Relaxed structures: Cmcm ZrSi2(021) on F-43m ZnSe(110)

3 cells of ZrSi2(021) on 4 of ZnSe(110), with [3-12] along [1-1-1]; the film is strained by +2.2% and −3.4% in the plane and +0.0% along its normal. The learned potential PET-MAD placed the film on the substrate, for up to three pairs of terminations. DFT then relaxed up to 6 Å on each side of the interface, with the rest of the substrate held and the rest of the film rigid, and the same atoms of each slab alone.

The interface (40 Se, 48 Si, 40 Zn and 24 Zr atoms), relaxed in r2SCAN+rVV10:
152
Lattice="7.9828 5.6447 0 -7.9828 5.6447 0 0 0 46.08" pbc="T T F"
Se -3.995 4.356 7.121
Se -0.003 4.356 7.121
Se 3.988 4.356 7.121
Se -0.003 10.001 7.121
Zn -2 3.236 7.753
Zn 1.991 3.236 7.753
Zn -2 8.88 7.753
Zn 1.991 8.88 7.753
Zn -3.991 5.633 9.19
Zn 0.001 5.633 9.19
Zn 3.992 5.633 9.19
Zn 0.001 11.277 9.19
Se -5.988 7.052 9.291
Se -1.996 7.052 9.291
Se 1.995 7.052 9.291
Se 5.987 7.052 9.291
Se -3.991 4.252 11.246
Se 0 4.252 11.246
Se 3.992 4.252 11.246
Se 0 9.897 11.246
Zn -1.994 2.833 11.289
Zn 1.997 2.833 11.289
Zn -1.994 8.478 11.289
Zn 1.997 8.478 11.289
Zn 0 0 13.259
Se -1.996 1.411 13.259
Se 1.996 1.411 13.259
Zn -3.991 5.645 13.259
Zn 0 5.645 13.259
Zn 3.991 5.645 13.259
Se -1.996 7.056 13.259
Se 1.996 7.056 13.259
Zn -1.996 2.822 15.255
Zn 1.996 2.822 15.255
Se -3.991 4.234 15.255
Se 0 4.234 15.255
Se 3.991 4.233 15.255
Zn -1.996 8.467 15.255
Zn 1.996 8.467 15.255
Se 0 9.878 15.255
Zn 0 0 17.25
Se -1.996 1.411 17.25
Se 1.996 1.411 17.25
Zn -3.991 5.645 17.25
Zn 0 5.645 17.25
Zn 3.991 5.645 17.25
Se -1.996 7.056 17.25
Se 1.996 7.056 17.25
Zn -1.996 2.822 19.246
Zn 1.996 2.822 19.246
Se -3.991 4.234 19.246
Se 0 4.234 19.246
Se 3.991 4.233 19.246
Zn -1.996 8.467 19.246
Zn 1.996 8.467 19.246
Se 0 9.878 19.246
Zn 0.008 0.055 21.182
Zn -3.954 5.678 21.229
Zn 3.94 5.65 21.196
Se 5.96 7.019 21.192
Se 1.976 7.059 21.211
Zn 0.037 5.577 21.327
Se -1.945 7.038 21.264
Se -5.966 7.056 21.257
Se 3.931 4.212 23.141
Zn -1.977 8.619 23.103
Zn -1.999 2.759 23.169
Se -3.96 4.228 23.212
Zn 2.003 8.51 23.185
Se 0.04 9.94 23.152
Zn 1.955 2.79 23.268
Se -0.039 4.16 23.355
Zn 3.83 5.917 24.925
Se 1.617 6.912 24.918
Se 5.995 6.996 25.191
Zn -0.154 10.928 25.334
Se 1.846 1.355 25.512
Zn -3.414 4.471 25.546
Se -2.216 7.804 25.466
Zn 0.261 4.746 25.842
Si -4.065 6.681 26.581
Si 3.3 4.646 26.839
Si 3.197 8.561 26.809
Si -1.149 3.079 27.26
Si -1.142 6.56 27.279
Si -1.107 10.424 27.465
Zr 1.497 6.641 27.802
Zr 1.504 2.924 27.876
Zr -6.451 4.81 27.922
Zr 4.911 6.697 28.062
Zr -3.036 4.782 28.234
Zr -3.011 8.592 28.164
Si -0.372 1.084 28.748
Si -0.305 8.52 28.775
Si -0.321 4.748 28.933
Si 2.974 4.817 29.148
Si -4.975 6.694 29.092
Si 2.977 8.56 29.143
Si -2.847 2.882 30.118
Si 5.139 4.824 30.095
Si -2.838 6.703 30.119
Si 0.438 2.909 30.485
Si 0.435 6.687 30.464
Si 0.459 10.459 30.489
Zr 3.106 2.916 31.134
Zr -4.867 4.796 31.148
Zr 3.102 6.684 31.131
Zr -1.42 1.036 31.426
Zr -1.417 8.574 31.421
Zr -1.431 4.794 31.455
Si 1.257 1.037 32.116
Si 1.257 4.8 32.116
Si 1.257 8.563 32.116
Si -3.436 2.92 32.46
Si 4.547 4.802 32.46
Si -3.436 6.683 32.46
Si -1.268 2.918 33.407
Si 6.715 4.8 33.407
Si -1.268 6.681 33.407
Si 2.021 2.92 33.748
Si -5.962 4.801 33.748
Si 2.021 6.683 33.748
Zr -3.29 4.799 34.412
Zr 4.693 6.681 34.412
Zr -3.29 8.562 34.412
Zr 0.173 1.037 34.689
Zr 0.172 4.8 34.689
Zr 0.173 8.563 34.689
Si 2.828 4.799 35.356
Si -5.155 6.681 35.356
Si 2.828 8.562 35.356
Si -1.895 2.919 35.784
Si 6.087 4.8 35.784
Si -1.895 6.682 35.784
Si 0.302 2.918 36.686
Si 0.302 6.682 36.686
Si 0.302 10.445 36.686
Si 3.673 2.916 37.074
Si -4.31 4.798 37.074
Si 3.673 6.679 37.074
Zr -1.611 4.798 37.762
Zr 6.372 6.68 37.762
Zr -1.611 8.561 37.762
Zr 1.783 4.799 37.966
Zr -6.2 6.681 37.966
Zr 1.783 8.562 37.966
Si -3.588 2.918 38.519
Si 4.395 4.8 38.519
Si -3.588 6.681 38.519
Si 0.089 2.918 39.016
Si 0.089 6.682 39.016
Si 0.089 10.445 39.016

The strained slab of Cmcm ZrSi2(021) alone (48 Si and 24 Zr atoms), relaxed in r2SCAN+rVV10:
72
Lattice="7.9828 5.6447 0 -7.9828 5.6447 0 0 0 25.6" pbc="T T F"
Si 3.241 4.789 6.718
Si -4.742 6.67 6.718
Si 3.241 8.552 6.718
Si -1.089 2.907 7.143
Si -1.089 6.67 7.143
Si -1.089 10.433 7.143
Zr 1.522 2.907 7.782
Zr -6.46 4.789 7.782
Zr 1.522 6.67 7.782
Zr -3.095 4.789 7.991
Zr 4.888 6.67 7.991
Zr -3.095 8.552 7.991
Si -0.384 1.025 8.629
Si -0.384 4.788 8.629
Si -0.384 8.552 8.629
Si 3.017 4.789 9.049
Si -4.966 6.67 9.049
Si 3.017 8.552 9.049
Si -2.775 2.907 9.946
Si 5.208 4.789 9.946
Si -2.775 6.67 9.946
Si 0.457 2.907 10.361
Si 0.457 6.67 10.361
Si 0.457 10.433 10.361
Zr 3.124 2.907 11.018
Zr -4.858 4.789 11.018
Zr 3.124 6.67 11.018
Zr -1.412 1.025 11.322
Zr -1.412 4.789 11.322
Zr -1.412 8.552 11.322
Si 1.269 1.025 11.986
Si 1.269 4.788 11.986
Si 1.269 8.551 11.986
Si -3.424 2.908 12.33
Si 4.559 4.79 12.33
Si -3.424 6.671 12.33
Si -1.256 2.906 13.277
Si 6.727 4.788 13.277
Si -1.256 6.669 13.277
Si 2.033 2.908 13.619
Si -5.949 4.789 13.619
Si 2.033 6.671 13.619
Zr -3.278 4.787 14.283
Zr 4.705 6.669 14.283
Zr -3.278 8.55 14.283
Zr 0.184 1.025 14.56
Zr 0.185 4.788 14.56
Zr 0.185 8.551 14.56
Si 2.84 4.787 15.227
Si -5.143 6.669 15.227
Si 2.84 8.55 15.227
Si -1.883 2.907 15.655
Si 6.099 4.788 15.655
Si -1.883 6.67 15.655
Si 0.314 2.907 16.556
Si 0.314 6.67 16.556
Si 0.314 10.433 16.556
Si 3.685 2.904 16.944
Si -4.298 4.786 16.944
Si 3.685 6.667 16.944
Zr -1.599 4.786 17.633
Zr 6.384 6.668 17.633
Zr -1.599 8.549 17.633
Zr 1.795 4.787 17.836
Zr -6.188 6.669 17.836
Zr 1.795 8.55 17.836
Si -3.576 2.906 18.39
Si 4.407 4.788 18.39
Si -3.576 6.669 18.39
Si 0.101 2.907 18.886
Si 0.101 6.67 18.886
Si 0.101 10.433 18.886
